Relaxed structures from a DFT study of these cases:
- an O vacancy with added F near the interface of amorphous Al2O3 on amorphous InGaZnO4
- an O vacancy near the interface of amorphous Al2O3 on amorphous InGaZnO4

They can include metastable forms and reference structures, such as a clean host or a free molecule. Learned potentials proposed many of the starting structures, and made any amorphous part.

A periodic cell (Al52FGa20In20O157Zn20, net moment 1 μB), relaxed in r2SCAN:
270
Lattice="11 0 0 0 11 0 0 0 25.6374" pbc="T T T"
O 0.3 9.918 0.218
Ga 8.311 3.733 0.302
O 7.555 9.477 0.26
In 2.549 3.951 0.459
Zn 6.851 0.241 0.604
Zn 3.666 0.726 0.645
O 5.698 7.134 0.63
Ga 5.718 5.249 1.094
O 8.941 5.332 1.061
In 3.563 7.371 1.053
O 1.419 7.73 1.132
In 9.4 9.092 1.096
O 5.882 3.21 1.171
In 10.932 6.141 1.172
O 3.855 5.318 1.338
F 3.277 9.831 1.462
O 3.054 2.27 1.629
O 9.097 2.651 1.585
O 0.438 0.946 1.736
Zn 10.992 2.873 1.662
Zn 1.373 9.604 1.857
O 5.429 0.314 2.059
O 0.909 4.473 2.178
O 9.694 7.503 2.539
Ga 5.768 2.056 2.552
O 8.861 10.523 2.583
O 6.385 5.565 2.882
Zn 8.452 5.777 2.941
O 4.303 7.83 3.006
Ga 10.432 0.307 3.132
Ga 2.851 2.01 3.416
Zn 8.805 2.812 3.496
O 0.438 9.697 3.54
In 4.409 9.928 3.501
O 7.146 1.881 3.742
O 1.142 6.719 3.696
O 2.868 0.262 3.923
O 4.604 2.629 3.896
Zn 5.014 4.668 4.033
Ga 1.345 4.857 3.966
Ga 10.781 7.925 3.997
O 9.281 4.505 4.221
Zn 2.962 7.129 4.299
In 6.11 7.357 4.263
O 6.235 9.435 4.306
O 1.65 2.964 4.361
In 7.681 10.924 4.425
O 10.043 1.481 4.46
O 3.214 5.176 4.552
O 7.986 6.921 5.038
Zn 1.687 10.131 5.031
O 3.118 8.848 5.16
Ga 5.69 2.34 5.535
O 6.199 4.129 5.523
Zn 0.055 2.798 5.627
O 0.788 4.819 5.841
O 10.741 8.06 5.792
O 8.948 10.127 5.85
In 8.278 4.983 5.957
O 6.645 0.888 6.058
O 5.113 6.782 6.065
In 2.736 3.964 6.329
O 4.084 2.236 6.552
Zn 0.325 6.441 6.738
In 8.753 8.199 6.711
O 1.008 10.662 6.768
In 3.995 8.245 6.989
In 9.953 0.412 7.129
Zn 2.718 0.844 7.143
O 9.692 2.536 7.117
O 1.442 2.468 7.162
Zn 5.635 5.342 7.363
O 9.448 6.224 7.396
O 4.217 10.345 7.398
O 1.862 7.533 7.591
O 7.418 4.438 7.796
O 6.995 8.766 7.809
Ga 0.909 9.123 7.83
In 6.377 10.809 7.809
O 3.959 4.461 7.961
O 8.353 0.365 8.528
In 8.018 2.563 8.547
Ga 4.332 2.688 8.514
O 10.182 8.904 8.465
O 6.003 1.889 8.642
In 0.217 3.069 8.771
Zn 8.525 5.531 9.024
O 3.271 1.151 9.112
O 4.223 8.267 9.117
O 10.854 1.004 9.3
O 5.911 6.054 9.273
O 1.952 9.681 9.342
Ga 3.857 10.158 9.297
Zn 2.257 7.521 9.584
O 9.437 3.847 9.654
In 6.327 8.098 9.674
Zn 1.56 0.476 9.985
O 1.648 3.893 10.011
O 5.62 10.423 9.978
Ga 9.994 7.948 10.076
O 8.319 7.089 10.221
O 4.494 3.381 10.37
Ga 4.691 5.247 10.36
O 0.472 6.928 10.392
In 9.296 0.224 10.507
Zn 5.946 1.437 10.579
O 7.881 1.786 10.707
O 3.18 6.343 10.794
Ga 2.829 2.974 11.173
O 9.757 9.365 11.293
O 2.067 1.366 11.588
In 1.202 5.328 11.612
In 9.139 3.088 11.702
O 3.411 9.33 11.788
O 5.411 5.892 12.031
Zn 7.494 6.377 11.981
Ga 4.221 7.482 11.972
O 5.923 8.422 11.993
Zn 5.083 10.312 12.232
O 5.133 1.235 12.29
O 10.966 3.662 12.298
O 10.054 1.019 12.485
O 8.104 4.67 12.481
O 2.802 4.158 12.562
Ga 0.864 1.242 12.942
Ga 9.811 8.921 13.092
O 8.31 7.774 13.261
Ga 2.303 9.125 13.277
Zn 4.33 4.847 13.428
O 0.556 8.28 13.408
O 3.245 7.36 13.502
O 0.582 5.614 13.648
Ga 5.932 2.018 13.699
O 7.796 2.205 13.772
Ga 6.689 8.461 13.8
O 1.5 10.754 13.839
O 5.864 3.825 14.038
Al 0.052 3.998 14.095
Al 7.72 4.088 14.097
O 6.283 10.222 14.055
O 0.796 2.383 14.345
Al 0.652 6.997 14.642
O 9.522 9.993 14.558
In 9.311 1.108 14.772
O 9.411 3.823 14.864
O 7.444 5.601 15.071
O 3.092 9.255 15.085
O 5.722 7.626 15.236
O 4.114 5.704 15.33
Al 3.632 7.528 15.313
O 5.335 1.461 15.399
O 10.206 7.272 15.599
Al 1.911 10.461 15.581
O 1.97 6.787 15.748
Al 6.199 10.94 15.668
O 3.054 3.39 15.783
Al 5.804 5.725 15.843
O 0.672 4.256 16.012
Al 8.648 6.518 16.042
Al 9.823 9.017 16.037
Al 1.38 2.507 16.067
Al 2.451 5.05 16.057
O 7.845 0.323 16.223
O 2.227 0.993 16.294
O 8.181 8.278 16.339
Al 4.59 2.779 16.398
O 0.461 9.698 16.359
O 10.501 1.883 16.513
Al 9.784 3.584 16.68
O 5.72 4.133 16.791
O 5.531 9.768 16.792
Al 6.513 8.24 16.938
O 8.053 2.84 17.244
O 8.929 5.176 17.198
O 3.954 7.682 17.28
O 6.643 6.415 17.383
Al 7.264 4.363 17.625
O 2.733 10.188 17.727
Al 7.896 1.175 17.773
O 2.513 5.213 17.833
Al 4.186 9.328 17.841
O 4.279 1.958 17.917
O 1.531 2.597 18.042
Al 2.628 1.065 18.134
Al 0.99 9.61 18.071
Al 2.723 6.886 18.309
O 10.318 3.54 18.497
O 1.371 7.967 18.541
O 6.477 0.554 18.632
Al 10.875 1.809 18.633
Al 1.157 4.318 18.645
O 10.192 9.122 18.56
O 6.751 8.528 18.714
O 0.856 0.229 18.83
O 9.307 0.846 18.776
O 0.127 5.769 18.887
Al 9.461 5.076 19.212
Al 7.211 6.817 19.154
O 7.476 4.774 19.335
O 8.95 6.863 19.333
Al 10.702 7.465 19.268
Al 5.113 1.543 19.455
O 4.557 9.366 19.63
Al 9.486 10.326 19.657
Al 6.382 9.999 19.783
O 3.33 0.92 19.884
O 3.456 6.761 19.924
O 1.888 4.256 20.337
O 5.952 6.417 20.349
O 0.45 1.94 20.449
O 6.001 2.83 20.421
O 7.996 10.181 20.501
Al 0.974 0.223 20.72
Al 4.843 7.787 20.735
Al 6.16 4.649 20.777
O 2.064 9.774 20.836
O 5.571 0.384 20.867
O 9.785 4.73 20.941
Al 3.748 10.498 20.922
Al 2.955 5.497 21.041
O 0.115 7.498 20.998
O 10.442 10.399 21.096
Al 1.313 3.015 21.476
O 6.195 8.804 21.471
O 4.382 4.596 21.61
Al 6.614 1.69 21.79
Al 0.065 5.803 21.812
Al 1.671 8.188 21.762
O 3.612 8.246 22.006
O 1.834 6.295 22.148
Al 7.609 9.621 22.126
O 8.286 2.352 22.229
O 7.205 4.878 22.285
Al 8.881 4.202 22.379
O 1.021 0.479 22.543
O 2.71 2.466 22.494
O 0.459 3.996 22.637
O 3.868 10.928 22.729
Al 4.153 3.398 22.897
Al 10.621 10.254 22.879
O 7.006 0.114 22.982
O 9.069 9.082 22.998
O 5.646 2.472 23.081
O 9.802 5.955 23.096
Al 2.494 0.866 23.313
O 0.783 8.865 23.274
O 5.034 6.436 23.587
Al 4.157 7.906 23.627
Al 6.589 5.76 23.703
Al 5.363 10.808 23.674
Al 9.286 7.47 23.779
Al 8.723 1.726 23.852
O 10.02 0.541 24.183
O 9.326 3.545 24.187
O 7.587 7.164 24.204
Al 0.102 3.952 24.327
O 5.368 9.123 24.255
O 4.068 3.495 24.667
O 2.848 8.032 24.775
O 2.203 0.547 24.988
Al 5.758 2.699 24.967
Al 1.055 8.397 25.006
O 5.214 0.857 25.096
O 6.689 4.573 25.061
O 7.519 1.952 25.156
O 0.99 5.18 25.209
O 10.274 7.677 25.246
Al 6.558 8.209 25.215
O 0.609 2.592 25.34
Al 0.479 0.753 25.505

A periodic cell (Al52FGa20In20O157Zn20, charge +1), relaxed in r2SCAN:
270
Lattice="11 0 0 0 11 0 0 0 25.6374" pbc="T T T"
O 0.28 9.913 0.222
Ga 8.306 3.725 0.293
O 7.542 9.47 0.268
In 2.544 3.947 0.448
Zn 6.83 0.233 0.579
Zn 3.647 0.725 0.625
O 5.696 7.136 0.645
In 3.558 7.364 1.042
Ga 5.71 5.248 1.086
O 8.932 5.324 1.066
O 1.412 7.726 1.133
In 9.389 9.086 1.087
O 5.875 3.21 1.173
In 10.922 6.137 1.158
O 3.847 5.313 1.342
F 3.27 9.833 1.473
O 3.046 2.265 1.623
O 9.091 2.646 1.584
Zn 10.987 2.87 1.647
O 0.434 0.944 1.733
Zn 1.365 9.602 1.845
O 5.428 0.305 2.06
O 0.892 4.473 2.181
Ga 5.767 2.047 2.544
O 9.688 7.498 2.536
O 8.864 10.503 2.596
O 6.375 5.567 2.887
Zn 8.447 5.765 2.936
O 4.299 7.825 3.004
Ga 10.43 0.304 3.126
Ga 2.849 2.003 3.408
Zn 8.8 2.805 3.488
O 0.442 9.695 3.535
In 4.407 9.925 3.487
O 7.144 1.872 3.738
O 1.14 6.716 3.704
O 2.874 0.26 3.93
O 4.602 2.62 3.89
Zn 5.006 4.654 4.021
Ga 1.343 4.853 3.959
Ga 10.78 7.926 3.983
O 9.261 4.497 4.227
In 6.098 7.352 4.248
Zn 2.96 7.122 4.292
O 6.229 9.427 4.302
O 1.653 2.958 4.361
In 7.675 10.917 4.416
O 10.041 1.475 4.457
O 3.21 5.169 4.546
O 7.966 6.918 5.036
Zn 1.689 10.126 5.023
O 3.115 8.841 5.151
Ga 5.681 2.329 5.529
O 6.188 4.12 5.519
Zn 0.048 2.792 5.621
O 0.781 4.81 5.835
O 10.721 8.054 5.777
O 8.94 10.126 5.848
O 6.634 0.876 6.048
In 8.257 4.982 5.954
O 5.103 6.779 6.051
In 2.728 3.943 6.312
O 4.076 2.221 6.544
Zn 0.314 6.438 6.716
In 8.744 8.196 6.704
O 0.999 10.652 6.754
In 3.992 8.243 6.977
In 9.95 0.404 7.127
Zn 2.714 0.834 7.141
O 9.686 2.525 7.111
O 1.432 2.454 7.155
Zn 5.621 5.337 7.358
O 9.436 6.219 7.382
O 4.206 10.337 7.385
O 1.852 7.531 7.57
O 7.411 4.434 7.79
O 6.987 8.755 7.797
Ga 0.903 9.117 7.823
In 6.371 10.8 7.799
O 3.947 4.451 7.936
O 10.174 8.901 8.447
O 8.348 0.358 8.516
In 8.011 2.559 8.544
Ga 4.327 2.684 8.508
O 5.998 1.885 8.63
In 0.211 3.057 8.768
Zn 8.522 5.524 9.019
O 3.272 1.137 9.103
O 4.213 8.258 9.098
O 10.857 0.982 9.266
O 5.895 6.054 9.259
O 1.945 9.674 9.328
Ga 3.854 10.147 9.29
O 9.433 3.838 9.643
Zn 2.249 7.509 9.566
In 6.315 8.097 9.669
O 5.633 10.404 9.936
Zn 1.56 0.468 9.98
O 1.637 3.895 9.993
Ga 9.983 7.947 10.064
O 8.308 7.089 10.201
O 4.479 3.385 10.351
Ga 4.685 5.248 10.361
O 0.457 6.921 10.361
In 9.301 0.226 10.493
Zn 5.948 1.408 10.563
O 7.878 1.781 10.685
O 3.171 6.346 10.781
Ga 2.818 2.981 11.162
O 9.741 9.364 11.273
O 2.059 1.373 11.571
In 1.185 5.331 11.604
In 9.128 3.074 11.708
O 3.407 9.34 11.768
O 5.403 5.895 12.022
Zn 7.489 6.383 11.98
Ga 4.214 7.484 11.962
O 5.917 8.424 11.971
O 5.136 1.23 12.27
O 10.959 3.661 12.286
Zn 5.062 10.31 12.271
O 10.055 1.015 12.43
O 2.793 4.167 12.546
O 8.099 4.674 12.461
Ga 0.854 1.243 12.926
Ga 9.803 8.935 13.082
O 8.302 7.787 13.239
Ga 2.293 9.128 13.262
Zn 4.319 4.846 13.429
O 0.544 8.284 13.384
O 3.233 7.368 13.485
O 0.555 5.622 13.627
Ga 5.934 2.018 13.681
O 7.803 2.204 13.74
Ga 6.684 8.462 13.796
O 1.493 10.757 13.82
O 5.862 3.823 14.01
O 6.264 10.221 14.044
Al 0.037 4.003 14.088
Al 7.711 4.099 14.082
O 0.76 2.372 14.335
O 9.512 10.008 14.545
Al 0.635 7.003 14.626
In 9.302 1.121 14.785
O 9.394 3.825 14.854
O 7.431 5.616 15.05
O 3.085 9.261 15.065
O 5.709 7.634 15.223
O 4.105 5.71 15.313
Al 3.619 7.534 15.302
O 5.327 1.467 15.377
O 10.19 7.282 15.583
Al 1.904 10.467 15.569
O 1.957 6.79 15.725
Al 6.183 10.945 15.661
O 3.042 3.396 15.762
Al 5.795 5.737 15.834
O 0.661 4.261 15.985
Al 2.438 5.056 16.044
Al 8.633 6.526 16.033
Al 9.811 9.027 16.03
Al 1.367 2.512 16.055
O 7.829 0.33 16.213
O 2.218 1.001 16.277
O 8.165 8.29 16.32
O 0.452 9.704 16.342
Al 4.578 2.785 16.382
O 10.488 1.89 16.508
Al 9.768 3.591 16.675
O 5.712 4.139 16.77
O 5.517 9.773 16.783
Al 6.502 8.249 16.932
O 8.04 2.843 17.236
O 8.915 5.181 17.185
O 3.939 7.686 17.267
O 6.634 6.424 17.37
Al 7.251 4.366 17.617
O 2.722 10.194 17.709
Al 7.882 1.179 17.768
O 2.498 5.218 17.818
Al 4.173 9.331 17.834
O 4.27 1.965 17.901
O 1.52 2.603 18.028
Al 2.619 1.072 18.12
Al 0.978 9.615 18.055
Al 2.71 6.889 18.302
O 10.307 3.546 18.488
O 1.36 7.974 18.531
O 10.177 9.126 18.538
O 6.463 0.559 18.626
Al 10.864 1.812 18.626
Al 1.149 4.321 18.641
O 6.739 8.533 18.707
O 0.846 0.231 18.819
O 9.296 0.849 18.767
O 0.118 5.773 18.883
Al 7.2 6.822 19.146
Al 9.451 5.081 19.204
O 7.462 4.781 19.326
O 8.94 6.868 19.322
Al 10.692 7.47 19.258
Al 5.101 1.551 19.444
O 4.545 9.371 19.623
Al 9.474 10.326 19.644
Al 6.371 10.005 19.776
O 3.323 0.927 19.87
O 3.444 6.763 19.916
O 1.882 4.255 20.33
O 5.943 6.425 20.346
O 0.44 1.941 20.439
O 5.987 2.838 20.416
O 7.985 10.183 20.493
Al 0.961 0.223 20.709
Al 4.83 7.792 20.726
Al 6.15 4.656 20.771
O 2.058 9.779 20.834
O 5.561 0.392 20.863
O 9.771 4.736 20.934
Al 3.739 10.508 20.91
Al 2.944 5.501 21.036
O 0.103 7.504 20.99
O 10.431 10.393 21.084
Al 1.303 3.015 21.468
O 6.178 8.812 21.471
O 4.373 4.605 21.615
Al 6.602 1.698 21.78
Al 0.051 5.808 21.801
Al 1.662 8.188 21.753
O 3.6 8.235 22.003
O 1.818 6.293 22.142
Al 7.6 9.623 22.118
O 8.275 2.355 22.224
O 7.195 4.879 22.283
Al 8.873 4.201 22.372
O 1.003 0.481 22.536
O 2.698 2.465 22.492
O 0.441 3.99 22.629
O 3.856 10.928 22.722
Al 4.142 3.398 22.891
Al 10.61 10.25 22.867
O 7.003 0.119 22.982
O 9.058 9.082 22.994
O 5.636 2.473 23.079
O 9.796 5.953 23.096
Al 2.479 0.861 23.302
O 0.772 8.864 23.271
O 5.027 6.44 23.617
Al 4.147 7.909 23.623
Al 6.582 5.758 23.701
Al 5.354 10.809 23.661
Al 8.705 1.715 23.843
Al 9.278 7.469 23.771
O 10.007 0.537 24.184
O 9.315 3.54 24.191
O 7.582 7.16 24.208
Al 0.092 3.947 24.318
O 5.358 9.127 24.257
O 4.061 3.493 24.665
O 2.84 8.038 24.777
O 2.185 0.534 24.979
Al 5.749 2.699 24.962
Al 1.045 8.396 24.999
O 5.202 0.855 25.092
O 6.682 4.572 25.065
O 7.507 1.948 25.156
O 0.983 5.173 25.207
O 10.264 7.673 25.246
Al 6.546 8.204 25.209
O 0.604 2.59 25.336
Al 0.462 0.75 25.493

A periodic cell (Al52FGa20In20O157Zn20, charge +1), relaxed in HSE06:
270
Lattice="11 0 0 0 11 0 0 0 25.6374" pbc="T T T"
O 0.264 9.902 0.208
Ga 8.317 3.726 0.282
O 7.547 9.452 0.271
In 2.559 3.949 0.446
Zn 6.81 0.21 0.562
Zn 3.643 0.744 0.615
O 5.692 7.14 0.626
O 8.949 5.324 1.044
In 3.565 7.37 1.027
Ga 5.709 5.255 1.08
In 10.932 6.128 1.142
O 1.419 7.719 1.116
In 9.387 9.071 1.084
O 5.877 3.211 1.176
O 3.849 5.326 1.315
F 3.261 9.853 1.476
O 3.031 2.274 1.628
O 9.095 2.669 1.586
Zn 10.998 2.862 1.628
O 0.423 0.927 1.71
Zn 1.359 9.604 1.82
O 5.425 0.313 2.05
O 0.884 4.474 2.191
Ga 5.793 2.042 2.543
O 9.708 7.491 2.519
O 8.882 10.468 2.618
O 6.367 5.596 2.881
Zn 8.444 5.753 2.904
O 4.306 7.846 2.986
Ga 10.436 0.297 3.115
Ga 2.877 2.005 3.416
Zn 8.81 2.799 3.495
O 0.46 9.695 3.523
In 4.413 9.934 3.476
O 7.162 1.841 3.734
O 1.159 6.717 3.701
O 2.901 0.266 3.949
O 4.631 2.615 3.887
Zn 5.027 4.649 4.029
Ga 1.368 4.855 3.957
Ga 10.8 7.924 3.958
O 9.211 4.51 4.229
Zn 2.977 7.125 4.275
In 6.095 7.374 4.253
O 6.23 9.44 4.279
O 10.082 1.494 4.426
O 1.693 2.966 4.373
In 7.685 10.906 4.431
O 3.229 5.172 4.548
Zn 1.697 10.115 5.02
O 7.943 6.95 5.059
O 3.128 8.837 5.15
Ga 5.69 2.326 5.538
O 6.198 4.113 5.523
Zn 0.076 2.775 5.633
O 10.709 8.054 5.746
O 0.802 4.815 5.826
In 8.236 5.023 5.944
O 8.942 10.149 5.879
O 6.645 0.876 6.057
O 5.116 6.802 6.057
In 2.74 3.942 6.306
O 4.093 2.227 6.548
Zn 0.321 6.453 6.693
In 8.76 8.206 6.699
O 1.013 10.652 6.763
In 3.992 8.253 6.969
Zn 2.733 0.848 7.144
O 9.721 2.483 7.139
In 9.963 0.38 7.18
O 1.451 2.472 7.17
Zn 5.622 5.347 7.375
O 9.441 6.239 7.367
O 4.24 10.339 7.368
O 1.86 7.551 7.576
O 7.436 4.44 7.782
O 7.034 8.775 7.824
In 6.41 10.807 7.808
O 3.955 4.444 7.918
Ga 0.935 9.137 7.853
In 8.036 2.568 8.547
Ga 4.35 2.693 8.516
O 10.206 8.911 8.459
O 8.369 0.372 8.557
O 6.027 1.904 8.646
In 0.227 3.037 8.782
Zn 8.557 5.531 9.006
O 3.299 1.14 9.099
O 4.237 8.271 9.077
O 10.89 0.975 9.307
O 5.898 6.059 9.278
O 1.99 9.688 9.339
Ga 3.891 10.161 9.252
O 9.45 3.833 9.638
Zn 2.267 7.518 9.575
In 6.321 8.096 9.662
O 5.651 10.406 9.92
Zn 1.605 0.472 10.014
O 1.618 3.905 10.013
Ga 9.994 7.965 10.077
O 8.327 7.093 10.203
O 4.466 3.408 10.348
Ga 4.697 5.263 10.395
O 0.469 6.942 10.391
In 9.335 0.251 10.535
Zn 5.994 1.384 10.571
O 7.92 1.792 10.708
O 3.195 6.375 10.796
Ga 2.814 3.008 11.169
O 9.746 9.377 11.293
O 2.072 1.398 11.6
In 1.19 5.349 11.622
In 9.142 3.105 11.713
O 3.408 9.339 11.83
O 5.412 5.907 12.044
Zn 7.504 6.388 11.988
Ga 4.22 7.496 11.995
O 5.918 8.432 11.982
O 5.189 1.231 12.284
O 10.948 3.707 12.3
Zn 5.048 10.318 12.318
O 10.083 1.036 12.47
O 2.809 4.204 12.534
O 8.089 4.669 12.477
Ga 0.883 1.242 12.968
Ga 9.806 8.93 13.099
O 8.298 7.799 13.248
Ga 2.294 9.119 13.31
O 0.543 8.285 13.422
Zn 4.329 4.857 13.451
O 3.246 7.364 13.52
Ga 5.949 2.026 13.708
O 0.591 5.628 13.653
O 7.813 2.211 13.78
Ga 6.681 8.463 13.809
O 1.504 10.755 13.862
O 5.872 3.827 14.034
Al 0.051 4.017 14.1
Al 7.724 4.101 14.102
O 6.257 10.216 14.074
O 0.825 2.419 14.331
O 9.513 10.007 14.559
Al 0.641 7 14.659
In 9.287 1.108 14.803
O 9.412 3.849 14.863
O 7.439 5.611 15.074
O 3.08 9.249 15.1
O 5.721 7.629 15.241
O 4.113 5.708 15.343
Al 3.623 7.525 15.331
O 5.33 1.468 15.395
O 10.184 7.275 15.598
Al 1.909 10.458 15.613
Al 6.18 10.944 15.685
O 3.052 3.398 15.792
O 1.962 6.784 15.758
Al 5.804 5.728 15.853
O 0.668 4.262 16.018
Al 9.814 9.017 16.032
Al 1.375 2.517 16.064
Al 2.444 5.052 16.071
Al 8.628 6.524 16.065
O 7.825 0.331 16.229
O 2.217 1.003 16.296
O 8.172 8.289 16.345
Al 4.585 2.784 16.406
O 0.446 9.695 16.366
O 10.487 1.89 16.476
Al 9.784 3.59 16.677
O 5.723 4.135 16.792
O 5.519 9.768 16.802
Al 6.504 8.244 16.945
O 8.054 2.84 17.246
O 8.924 5.173 17.204
O 3.946 7.681 17.285
O 6.652 6.419 17.379
Al 7.266 4.359 17.628
O 2.715 10.187 17.707
Al 7.89 1.18 17.78
O 2.502 5.215 17.842
Al 4.17 9.327 17.842
O 4.272 1.958 17.917
O 1.517 2.596 18.041
Al 2.619 1.069 18.132
Al 0.973 9.605 18.077
Al 2.712 6.886 18.314
O 10.316 3.539 18.493
O 1.363 7.966 18.549
O 6.472 0.56 18.638
Al 10.875 1.812 18.649
Al 1.147 4.317 18.647
O 10.188 9.119 18.568
O 6.73 8.519 18.72
O 0.85 0.226 18.833
O 9.31 0.846 18.766
O 0.12 5.767 18.899
Al 9.454 5.077 19.21
Al 7.205 6.812 19.156
O 7.463 4.777 19.335
O 8.943 6.86 19.327
Al 10.693 7.462 19.273
Al 5.104 1.54 19.455
O 4.544 9.37 19.627
Al 9.483 10.329 19.652
Al 6.372 9.999 19.785
O 3.328 0.913 19.874
O 3.456 6.759 19.922
O 1.887 4.253 20.336
O 5.984 2.835 20.423
O 5.95 6.419 20.358
O 0.452 1.936 20.45
O 7.99 10.18 20.489
Al 0.964 0.217 20.72
Al 4.839 7.79 20.726
Al 6.152 4.651 20.781
O 2.055 9.772 20.84
O 5.567 0.39 20.871
O 9.773 4.728 20.938
Al 3.737 10.494 20.914
Al 2.95 5.498 21.038
O 0.103 7.496 21.001
O 10.43 10.4 21.093
Al 1.313 3.015 21.471
O 6.183 8.82 21.464
O 4.373 4.6 21.625
Al 6.606 1.701 21.78
Al 0.057 5.798 21.799
Al 1.661 8.181 21.755
O 3.605 8.241 21.998
O 1.823 6.294 22.137
Al 7.605 9.627 22.114
O 8.274 2.359 22.224
O 7.196 4.875 22.29
Al 8.874 4.205 22.375
O 1.005 0.472 22.541
O 2.7 2.46 22.498
O 0.452 3.993 22.627
O 3.856 10.927 22.719
Al 4.147 3.387 22.893
Al 10.61 10.245 22.87
O 7.014 0.122 22.978
O 9.058 9.077 22.99
O 5.637 2.463 23.081
O 9.799 5.946 23.091
Al 2.478 0.855 23.301
O 0.771 8.857 23.269
O 5.042 6.462 23.61
Al 4.155 7.924 23.618
Al 5.36 10.821 23.643
Al 6.584 5.76 23.703
Al 8.701 1.715 23.836
Al 9.286 7.464 23.763
O 10.002 0.535 24.172
O 9.32 3.538 24.183
O 7.591 7.157 24.201
O 5.371 9.139 24.244
Al 0.098 3.934 24.312
O 4.067 3.487 24.665
O 2.849 8.046 24.774
O 2.18 0.528 24.974
Al 5.757 2.698 24.963
Al 1.046 8.392 24.993
O 5.205 0.854 25.083
O 6.683 4.577 25.071
O 7.511 1.953 25.152
O 0.993 5.143 25.214
O 10.269 7.665 25.239
Al 6.548 8.199 25.191
O 0.599 2.576 25.323
Al 0.455 0.741 25.478
